Relaxed surfaces of BaHgSe2 (I4/mcm)

Miller indices refer to the conventional cell with roughly a = 8.0 Å, c = 7.9 Å. A slab's termination, or an adsorbate's site, needn't be the most stable one. Unless it was free, the lattice is the bulk crystal's, which may come from another functional.

A (112) slab (8 Ba, 8 Hg and 16 Se atoms), relaxed in r2SCAN+rVV10:
32
Lattice="6.9024 0 0 0 11.0935 0 0 0 28.6139" pbc="T T F"
Se 2.389 2.773 7.849
Hg 0.432 2.773 9.319
Se 0.14 5.884 9.45
Se 0.14 10.756 9.45
Ba 3.485 0.248 9.468
Ba 3.485 5.299 9.468
Hg 0.274 8.32 9.512
Se 5.338 2.773 10.809
Se 4.312 8.32 10.812
Hg 2.39 8.32 12.322
Ba 6.111 0.008 12.633
Ba 6.111 5.539 12.633
Se 2.699 0.331 12.697
Hg 2.728 2.773 12.695
Se 2.699 5.215 12.697
Se 0.617 8.32 14.022
Se 0.249 2.773 14.592
Se 5.068 5.878 15.917
Hg 5.04 8.32 15.919
Se 5.068 10.762 15.917
Ba 1.657 5.555 15.981
Ba 1.657 11.086 15.981
Hg 5.378 2.773 16.292
Se 3.455 2.773 17.802
Se 2.43 8.32 17.805
Hg 0.591 2.773 19.102
Ba 4.283 5.794 19.146
Ba 4.283 10.846 19.146
Se 0.725 0.338 19.164
Se 0.725 5.209 19.164
Hg 0.434 8.32 19.295
Se 5.379 8.32 20.765

A (001) slab (6 Ba, 6 Hg and 12 Se atoms), relaxed in r2SCAN+rVV10:
24
Lattice="7.8443 0 0 0 7.8443 0 0 0 28.1244" pbc="T T F"
Se 6.122 2.2 8.195
Hg 0 3.922 8.203
Se 1.722 5.644 8.195
Ba 0 0 9.866
Ba 3.922 3.922 9.866
Hg 0 3.922 11.472
Se 1.745 2.178 11.621
Se 6.1 5.667 11.621
Se 5.659 1.736 12.273
Se 2.186 6.108 12.273
Hg 3.922 0 12.411
Ba 0 0 14.062
Ba 3.922 3.922 14.062
Hg 3.922 0 15.713
Se 2.186 1.736 15.851
Se 5.659 6.108 15.851
Se 6.1 2.178 16.504
Se 1.745 5.667 16.504
Hg 0 3.922 16.652
Ba 0 0 18.258
Ba 3.922 3.922 18.258
Se 1.722 2.2 19.929
Hg 0 3.922 19.922
Se 6.122 5.644 19.929

A (112) slab with O added as an adsorbate (6 Ba, 6 Hg, 1 O and 12 Se atoms), relaxed in r2SCAN+rVV10 with the first 15 atoms held:
25
Lattice="6.9024 0 0 0 11.0935 0 0 0 25.3126" pbc="T T F"
Se 2.412 2.773 6.621
Hg 0.432 2.773 8.062
Ba 3.524 0.246 8.208
Ba 3.524 5.3 8.208
Se 0.169 5.887 8.174
Hg 0.295 8.32 8.231
Se 0.169 10.754 8.174
Se 5.337 2.773 9.547
Se 4.451 8.32 9.737
Se 2.661 0.339 11.406
Hg 2.661 2.773 11.406
Se 2.661 5.208 11.406
Ba 6.113 5.593 11.406
Hg 2.661 8.32 11.406
Ba 6.113 11.047 11.406
Se 6.801 2.778 13.129
Se 0.901 8.323 13.104
Ba 1.86 0.379 14.628
Ba 1.857 5.177 14.63
Hg 5.084 8.324 14.623
Se 5.179 5.88 14.672
Se 5.19 10.767 14.669
Hg 5.251 2.779 15.051
O 2.065 2.78 15.383
Se 3.348 2.779 16.677

A (112) slab with O added as an adsorbate (6 Ba, 6 Hg, 1 O and 12 Se atoms), relaxed in r2SCAN+rVV10 with the first 15 atoms held:
25
Lattice="6.9024 0 0 0 11.0935 0 0 0 25.3126" pbc="T T F"
Se 2.412 2.773 6.621
Hg 0.432 2.773 8.062
Ba 3.524 0.246 8.208
Ba 3.524 5.3 8.208
Se 0.169 5.887 8.174
Hg 0.295 8.32 8.231
Se 0.169 10.754 8.174
Se 5.337 2.773 9.547
Se 4.451 8.32 9.737
Se 2.661 0.339 11.406
Hg 2.661 2.773 11.406
Se 2.661 5.208 11.406
Ba 6.113 5.593 11.406
Hg 2.661 8.32 11.406
Ba 6.113 11.047 11.406
Se 6.653 2.777 12.992
Se 0.911 8.328 13.101
O 1.18 2.785 14.1
Se 5.23 5.879 14.645
Hg 5.122 8.326 14.602
Se 5.219 10.771 14.646
Ba 1.88 0.394 14.705
Ba 1.895 5.178 14.706
Hg 4.826 2.781 14.755
Se 3.206 2.782 16.56

A (112) slab with O added as an adsorbate (6 Ba, 6 Hg, 1 O and 12 Se atoms), relaxed in r2SCAN+rVV10 with the first 15 atoms held:
25
Lattice="6.9024 0 0 0 11.0935 0 0 0 25.3126" pbc="T T F"
Se 2.412 2.773 6.621
Hg 0.432 2.773 8.062
Ba 3.524 0.246 8.208
Ba 3.524 5.3 8.208
Se 0.169 5.887 8.174
Hg 0.295 8.32 8.231
Se 0.169 10.754 8.174
Se 5.337 2.773 9.547
Se 4.451 8.32 9.737
Se 2.661 0.339 11.406
Hg 2.661 2.773 11.406
Se 2.661 5.208 11.406
Ba 6.113 5.593 11.406
Hg 2.661 8.32 11.406
Ba 6.113 11.047 11.406
Se 0.836 8.367 13.045
Se 0.103 2.741 13.297
Ba 1.769 0.163 14.562
Se 5.186 5.835 14.625
Ba 1.796 5.336 14.689
Hg 5.014 8.272 14.673
Se 5.095 10.719 14.698
Hg 5.073 2.771 14.883
Se 3.209 2.47 16.522
O 2.264 3.937 16.56

A (112) slab with O added as an adsorbate (6 Ba, 6 Hg, 1 O and 12 Se atoms), relaxed in r2SCAN+rVV10 with the first 15 atoms held:
25
Lattice="6.9024 0 0 0 11.0935 0 0 0 25.3126" pbc="T T F"
Se 2.412 2.773 6.621
Hg 0.432 2.773 8.062
Ba 3.524 0.246 8.208
Ba 3.524 5.3 8.208
Se 0.169 5.887 8.174
Hg 0.295 8.32 8.231
Se 0.169 10.754 8.174
Se 5.337 2.773 9.547
Se 4.451 8.32 9.737
Se 2.661 0.339 11.406
Hg 2.661 2.773 11.406
Se 2.661 5.208 11.406
Ba 6.113 5.593 11.406
Hg 2.661 8.32 11.406
Ba 6.113 11.047 11.406
Se 6.672 2.774 12.93
Se 0.891 8.32 13.1
Ba 1.688 0.432 14.595
Ba 1.688 5.111 14.593
Se 5.103 5.862 14.622
Hg 5.054 8.319 14.586
Se 5.101 10.777 14.622
O 0.158 2.774 14.781
Hg 5.135 2.77 15.655
Se 2.9 2.771 16.503

A (112) slab with S added as an adsorbate (6 Ba, 6 Hg, 1 S and 12 Se atoms), relaxed in r2SCAN+rVV10 with the first 15 atoms held:
25
Lattice="6.9024 0 0 0 11.0935 0 0 0 25.3126" pbc="T T F"
Se 2.412 2.773 6.621
Hg 0.432 2.773 8.062
Ba 3.524 0.246 8.208
Ba 3.524 5.3 8.208
Se 0.169 5.887 8.174
Hg 0.295 8.32 8.231
Se 0.169 10.754 8.174
Se 5.337 2.773 9.547
Se 4.451 8.32 9.737
Se 2.661 0.339 11.406
Hg 2.661 2.773 11.406
Se 2.661 5.208 11.406
Ba 6.113 5.593 11.406
Hg 2.661 8.32 11.406
Ba 6.113 11.047 11.406
Se 6.268 2.773 12.583
Se 1.012 8.32 13.207
S 0.356 2.77 14.632
Ba 2.089 0.155 14.696
Ba 2.088 5.387 14.696
Se 5.337 5.877 14.691
Hg 5.184 8.318 14.654
Se 5.338 10.759 14.689
Hg 5.165 2.769 15.792
Se 2.907 2.772 16.634

A (112) slab with S added as an adsorbate (6 Ba, 6 Hg, 1 S and 12 Se atoms), relaxed in r2SCAN+rVV10 with the first 15 atoms held:
25
Lattice="6.9024 0 0 0 11.0935 0 0 0 25.3126" pbc="T T F"
Se 2.412 2.773 6.621
Hg 0.432 2.773 8.062
Ba 3.524 0.246 8.208
Ba 3.524 5.3 8.208
Se 0.169 5.887 8.174
Hg 0.295 8.32 8.231
Se 0.169 10.754 8.174
Se 5.337 2.773 9.547
Se 4.451 8.32 9.737
Se 2.661 0.339 11.406
Hg 2.661 2.773 11.406
Se 2.661 5.208 11.406
Ba 6.113 5.593 11.406
Hg 2.661 8.32 11.406
Ba 6.113 11.047 11.406
Se 0.829 8.322 13.029
Se 0.068 2.775 13.371
Ba 1.847 0.123 14.584
Ba 1.846 5.428 14.583
Se 5.148 5.878 14.619
Hg 5.008 8.32 14.611
Se 5.146 10.761 14.617
Hg 5.669 2.771 15.491
Se 2.328 2.774 16.217
S 4.257 2.767 17.371

A (112) slab with S added as an adsorbate (6 Ba, 6 Hg, 1 S and 12 Se atoms), relaxed in r2SCAN+rVV10 with the first 15 atoms held:
25
Lattice="6.9024 0 0 0 11.0935 0 0 0 25.3126" pbc="T T F"
Se 2.412 2.773 6.621
Hg 0.432 2.773 8.062
Ba 3.524 0.246 8.208
Ba 3.524 5.3 8.208
Se 0.169 5.887 8.174
Hg 0.295 8.32 8.231
Se 0.169 10.754 8.174
Se 5.337 2.773 9.547
Se 4.451 8.32 9.737
Se 2.661 0.339 11.406
Hg 2.661 2.773 11.406
Se 2.661 5.208 11.406
Ba 6.113 5.593 11.406
Hg 2.661 8.32 11.406
Ba 6.113 11.047 11.406
Se 0.85 8.321 13.054
Se 0.026 2.774 13.31
Ba 1.853 0.171 14.595
Ba 1.852 5.378 14.594
Se 5.152 5.878 14.623
Hg 5.013 8.32 14.606
Se 5.153 10.762 14.623
Hg 5.593 2.774 15.416
S 2.17 2.775 16.105
Se 4.038 2.774 17.343

A (112) slab (6 Ba, 6 Hg and 12 Se atoms), relaxed in r2SCAN+rVV10 with the first 15 atoms held:
24
Lattice="6.9024 0 0 0 11.0935 0 0 0 25.3126" pbc="T T F"
Se 2.412 2.773 6.621
Hg 0.432 2.773 8.062
Ba 3.524 0.246 8.208
Ba 3.524 5.3 8.208
Se 0.169 5.887 8.174
Hg 0.295 8.32 8.231
Se 0.169 10.754 8.174
Se 5.337 2.773 9.547
Se 4.451 8.32 9.737
Se 2.661 0.339 11.406
Hg 2.661 2.773 11.406
Se 2.661 5.208 11.406
Ba 6.113 5.593 11.406
Hg 2.661 8.32 11.406
Ba 6.113 11.047 11.406
Se 0.877 8.321 13.079
Se 6.895 2.774 13.268
Ba 1.807 0.249 14.604
Ba 1.807 5.3 14.604
Se 5.156 5.887 14.637
Hg 5.021 8.32 14.587
Se 5.156 10.753 14.637
Hg 4.902 2.774 14.758
Se 2.919 2.774 16.197

A (112) slab (6 Ba, 6 Hg and 12 Se atoms), relaxed in HSE06+D4 with the first 15 atoms held:
24
Lattice="6.9024 0 0 0 11.0935 0 0 0 25.3126" pbc="T T F"
Se 2.412 2.773 6.621
Hg 0.432 2.773 8.062
Ba 3.524 0.246 8.208
Ba 3.524 5.3 8.208
Se 0.169 5.887 8.174
Hg 0.295 8.32 8.231
Se 0.169 10.754 8.174
Se 5.337 2.773 9.547
Se 4.451 8.32 9.737
Se 2.661 0.339 11.406
Hg 2.661 2.773 11.406
Se 2.661 5.208 11.406
Ba 6.113 5.593 11.406
Hg 2.661 8.32 11.406
Ba 6.113 11.047 11.406
Se 0.872 8.32 13.058
Se 6.895 2.773 13.255
Ba 1.802 0.254 14.575
Ba 1.802 5.293 14.575
Se 5.155 5.893 14.615
Hg 5.041 8.32 14.622
Se 5.155 10.747 14.615
Hg 4.919 2.773 14.753
Se 2.911 2.773 16.148
